Relaxed surfaces of Al4TiO8 (C2/m)

Miller indices refer to the conventional cell with roughly a = 11.9 Å, b = 3.0 Å, c = 9.3 Å, beta = 123.9°. A slab's termination, or an adsorbate's site, needn't be the most stable one. Unless it was free, the lattice is the bulk crystal's, which may come from another functional.

A (20-1) slab (8 Al, 16 O and 2 Ti atoms), relaxed in r2SCAN:
26
Lattice="2.9347 0 0 1.4674 7.7169 0 0 0 26.6642" pbc="T T F"
O 2.935 3.392 7.345
Al 1.467 3.2 8.124
O 1.467 1.638 9.127
O 1.467 4.493 9.474
O 1.467 6.907 9.494
Al 2.935 5.775 9.638
Ti 2.935 1.061 10.226
O 2.935 2.804 11.084
Al 1.467 3.89 11.327
O 1.467 0.433 11.429
O 2.935 5.331 11.452
Al 2.935 6.782 12.522
O 1.467 3.716 13.192
O 1.467 6.715 13.472
Al 2.935 3.649 14.142
O 2.935 2.282 15.236
O 2.935 5.1 15.212
Al 1.467 6.541 15.337
O 2.935 7.628 15.58
Ti 1.467 1.654 16.438
Al 2.935 4.656 17.026
O 1.467 3.524 17.171
O 1.467 5.938 17.19
O 2.935 1.076 17.537
Al 1.467 7.231 18.54
O 2.935 7.039 19.319

A (20-1) slab with H added as an adsorbate (16 Al, 1 H, 32 O and 4 Ti atoms, net moment 1 μB), relaxed in r2SCAN with the first 38 atoms held:
53
Lattice="5.8694 0 0 1.4674 7.7169 0 0 0 26.6642" pbc="T T F"
O 2.935 3.392 6.095
O 5.869 3.392 6.095
Al 1.467 3.2 6.874
Al 4.402 3.2 6.874
O 1.467 1.638 7.877
O 4.402 1.638 7.877
O 1.467 4.493 8.224
O 4.402 4.493 8.224
O 1.467 6.907 8.244
O 4.402 6.907 8.244
Al 2.935 5.775 8.388
Al 5.869 5.775 8.388
Ti 2.935 1.061 8.976
Ti 5.869 1.061 8.976
O 2.935 2.804 9.834
O 5.869 2.804 9.834
Al 1.467 3.89 10.077
Al 4.402 3.89 10.077
O 1.467 0.433 10.179
O 4.402 0.433 10.179
O 2.935 5.331 10.202
O 5.869 5.331 10.202
Al 2.935 6.782 11.272
Al 5.869 6.782 11.272
O 1.467 3.716 11.942
O 4.402 3.716 11.942
O 1.467 6.715 12.222
O 4.402 6.715 12.222
Al 2.935 3.649 12.892
Al 5.869 3.649 12.892
O 2.935 2.282 13.986
O 5.869 2.282 13.986
O 2.935 5.1 13.962
O 5.869 5.1 13.962
Al 1.467 6.541 14.087
Al 4.402 6.541 14.087
O 2.935 7.628 14.33
O 5.869 7.628 14.33
Ti 1.463 1.644 15.179
Ti 4.405 1.652 15.184
Al 2.934 4.594 15.742
Al 5.869 4.599 15.755
O 1.466 3.535 15.968
O 4.403 3.535 15.973
O 1.485 5.938 15.979
O 4.385 5.937 15.978
O 2.916 1.044 16.402
O 5.887 1.047 16.412
Al 1.392 7.236 17.225
Al 4.478 7.237 17.222
O 2.936 6.982 18.144
O 5.87 6.969 18.163
H 2.936 6.985 19.103

A (20-1) slab with H added as an adsorbate (16 Al, 1 H, 32 O and 4 Ti atoms, net moment 1 μB), relaxed in r2SCAN with the first 38 atoms held:
53
Lattice="5.8694 0 0 1.4674 7.7169 0 0 0 26.6642" pbc="T T F"
O 2.935 3.392 6.095
O 5.869 3.392 6.095
Al 1.467 3.2 6.874
Al 4.402 3.2 6.874
O 1.467 1.638 7.877
O 4.402 1.638 7.877
O 1.467 4.493 8.224
O 4.402 4.493 8.224
O 1.467 6.907 8.244
O 4.402 6.907 8.244
Al 2.935 5.775 8.388
Al 5.869 5.775 8.388
Ti 2.935 1.061 8.976
Ti 5.869 1.061 8.976
O 2.935 2.804 9.834
O 5.869 2.804 9.834
Al 1.467 3.89 10.077
Al 4.402 3.89 10.077
O 1.467 0.433 10.179
O 4.402 0.433 10.179
O 2.935 5.331 10.202
O 5.869 5.331 10.202
Al 2.935 6.782 11.272
Al 5.869 6.782 11.272
O 1.467 3.716 11.942
O 4.402 3.716 11.942
O 1.467 6.715 12.222
O 4.402 6.715 12.222
Al 2.935 3.649 12.892
Al 5.869 3.649 12.892
O 2.935 2.282 13.986
O 5.869 2.282 13.986
O 2.935 5.1 13.962
O 5.869 5.1 13.962
Al 1.467 6.541 14.087
Al 4.402 6.541 14.087
O 2.935 7.628 14.33
O 5.869 7.628 14.33
Ti 1.552 1.651 15.16
Ti 4.315 1.65 15.162
Al 2.941 4.642 15.79
Al 5.862 4.63 15.762
O 1.468 5.933 15.934
O 4.402 5.919 15.933
O 1.463 3.518 15.978
O 4.405 3.503 15.978
O 2.933 1.006 16.395
O 5.871 1.062 16.546
H 5.869 1.725 17.252
Al 4.402 7.17 17.324
Al 1.466 7.063 17.374
O 2.947 6.882 18.126
O 5.856 6.889 18.13

A (20-1) slab (16 Al, 32 O and 4 Ti atoms), relaxed in HSE06+D4 with the first 38 atoms held:
52
Lattice="5.8694 0 0 1.4674 7.7169 0 0 0 26.6642" pbc="T T F"
O 2.935 3.392 6.095
O 5.869 3.392 6.095
Al 1.467 3.2 6.874
Al 4.402 3.2 6.874
O 1.467 1.638 7.877
O 4.402 1.638 7.877
O 1.467 4.493 8.224
O 4.402 4.493 8.224
O 1.467 6.907 8.244
O 4.402 6.907 8.244
Al 2.935 5.775 8.388
Al 5.869 5.775 8.388
Ti 2.935 1.061 8.976
Ti 5.869 1.061 8.976
O 2.935 2.804 9.834
O 5.869 2.804 9.834
Al 1.467 3.89 10.077
Al 4.402 3.89 10.077
O 1.467 0.433 10.179
O 4.402 0.433 10.179
O 2.935 5.331 10.202
O 5.869 5.331 10.202
Al 2.935 6.782 11.272
Al 5.869 6.782 11.272
O 1.467 3.716 11.942
O 4.402 3.716 11.942
O 1.467 6.715 12.222
O 4.402 6.715 12.222
Al 2.935 3.649 12.892
Al 5.869 3.649 12.892
O 2.935 2.282 13.986
O 5.869 2.282 13.986
O 2.935 5.1 13.962
O 5.869 5.1 13.962
Al 1.467 6.541 14.087
Al 4.402 6.541 14.087
O 2.935 7.628 14.33
O 5.869 7.628 14.33
Ti 1.467 1.653 15.17
Ti 4.402 1.653 15.17
Al 2.935 4.646 15.756
Al 5.869 4.646 15.756
O 1.467 3.517 15.897
O 4.402 3.517 15.897
O 1.467 5.927 15.926
O 4.402 5.927 15.926
O 2.935 1.081 16.252
O 5.869 1.081 16.252
Al 1.467 7.235 17.253
Al 4.402 7.235 17.253
O 2.935 7.054 18.027
O 5.869 7.054 18.027

A (20-1) slab with H added as an adsorbate (16 Al, 1 H, 32 O and 4 Ti atoms, net moment 1 μB), relaxed in HSE06+D4 with the first 38 atoms held:
53
Lattice="5.8694 0 0 1.4674 7.7169 0 0 0 26.6642" pbc="T T F"
O 2.935 3.392 6.095
O 5.869 3.392 6.095
Al 1.467 3.2 6.874
Al 4.402 3.2 6.874
O 1.467 1.638 7.877
O 4.402 1.638 7.877
O 1.467 4.493 8.224
O 4.402 4.493 8.224
O 1.467 6.907 8.244
O 4.402 6.907 8.244
Al 2.935 5.775 8.388
Al 5.869 5.775 8.388
Ti 2.935 1.061 8.976
Ti 5.869 1.061 8.976
O 2.935 2.804 9.834
O 5.869 2.804 9.834
Al 1.467 3.89 10.077
Al 4.402 3.89 10.077
O 1.467 0.433 10.179
O 4.402 0.433 10.179
O 2.935 5.331 10.202
O 5.869 5.331 10.202
Al 2.935 6.782 11.272
Al 5.869 6.782 11.272
O 1.467 3.716 11.942
O 4.402 3.716 11.942
O 1.467 6.715 12.222
O 4.402 6.715 12.222
Al 2.935 3.649 12.892
Al 5.869 3.649 12.892
O 2.935 2.282 13.986
O 5.869 2.282 13.986
O 2.935 5.1 13.962
O 5.869 5.1 13.962
Al 1.467 6.541 14.087
Al 4.402 6.541 14.087
O 2.935 7.628 14.33
O 5.869 7.628 14.33
Ti 1.462 1.647 15.146
Ti 4.405 1.659 15.191
Al 2.936 4.59 15.729
Al 5.868 4.596 15.738
O 1.465 3.533 15.927
O 4.404 3.548 15.981
O 1.486 5.93 15.967
O 4.382 5.944 15.955
O 2.841 1.063 16.37
O 5.964 1.055 16.375
Al 1.403 7.25 17.183
Al 4.466 7.257 17.175
O 2.936 6.973 18.11
O 5.867 7.028 18.104
H 2.944 7.004 19.066
